Ag2CdGeTe3S (P1)

Ag2CdGeTe3S was built from Ag2CdGeTe4 (I-4; itself a constructed crystal) by replacing 25% of the Te by S in an ordered pattern.

Method
HSE06: hybrid DFT (VASP), gave the structure
r2SCAN: meta-GGA DFT (VASP), relaxed for itself
PET-OMat-S: machine-learned potential, relaxed for itself

Computing times, on virtual CPUs of a shared Intel Xeon server
Method | k-points | One run
HSE06 (VASP) | 3×3×3 | 10 min on 16 CPUs
r2SCAN (VASP) | 5×5×5 | 4.1 min on 8 CPUs
r2SCAN+D3(BJ) (VASP) | 5×5×5 | 8.9 min on 2 CPUs
mTASK (VASP) | 5×5×5 | 11 min on 2 CPUs
revPBE0 (VASP) | 3×3×3 | 6.6 min on 16 CPUs
PET-OMat-S | n/a | under 1 s on 1 CPU
One run is the wall time to compute the 8-atom cell from scratch, at fixed geometry with those k-points, plus any analysis of its bands, orbitals and charges, which differs between methods. Semilocal runs correct the energies, forces and stresses of HSE06 (VASP) for a coarse k-mesh, and a single run's time leaves them out.

Spin-orbit coupling is left out of the properties listed below, though the crystal holds Te. The formation energy's elemental references include the S8 molecule. The HSE06 k-mesh is coarse, which can put its gap about 0.05 eV off.

Properties
Property | HSE06 | r2SCAN | PET-OMat-S
Band gap (eV) | 1.07 | 0.51 | n/a
Formation energy (eV/atom) | −0.297 | −0.257 | −0.216
Volume per atom (Å³) | 29.92 | 29.70 | 30.61
Bulk modulus (GPa) | n/a | n/a | 39

In HSE06 the gap is direct. revPBE0 typically makes a semiconductor's gap 0.6 eV too wide. The hybrid revPBE0 in the program VASP disagrees on the band gap, giving 1.74 eV. PBEsol in the program VASP disagrees on the band gap, giving 0.09 eV.

Stability
At 0 K, PET-OMat-S finds no imaginary vibration in a supercell of 64 atoms. Its HSE06 energy of mixing from Ag2CdGeTe4 and Ag2CdGeS4 in the I-4 structure is +18 meV/atom.

Structure
The crystal is triclinic (P1). Its primitive cell in extended XYZ format, in Å:
8
Lattice="-3.1501 3.2116 6.0603 3.211 -3.0826 6.0256 3.1172 3.0497 -5.9946" pbc="T T T"
Ge -0.112 3.078 3.123
Ag -2.959 3.066 5.906
Ag 3.227 0.111 3.138
Cd -0.063 0.212 5.981
S -1.41 1.743 4.4
Te 1.71 1.616 7.671
Te 4.586 1.352 -1.456
Te 1.435 1.634 1.616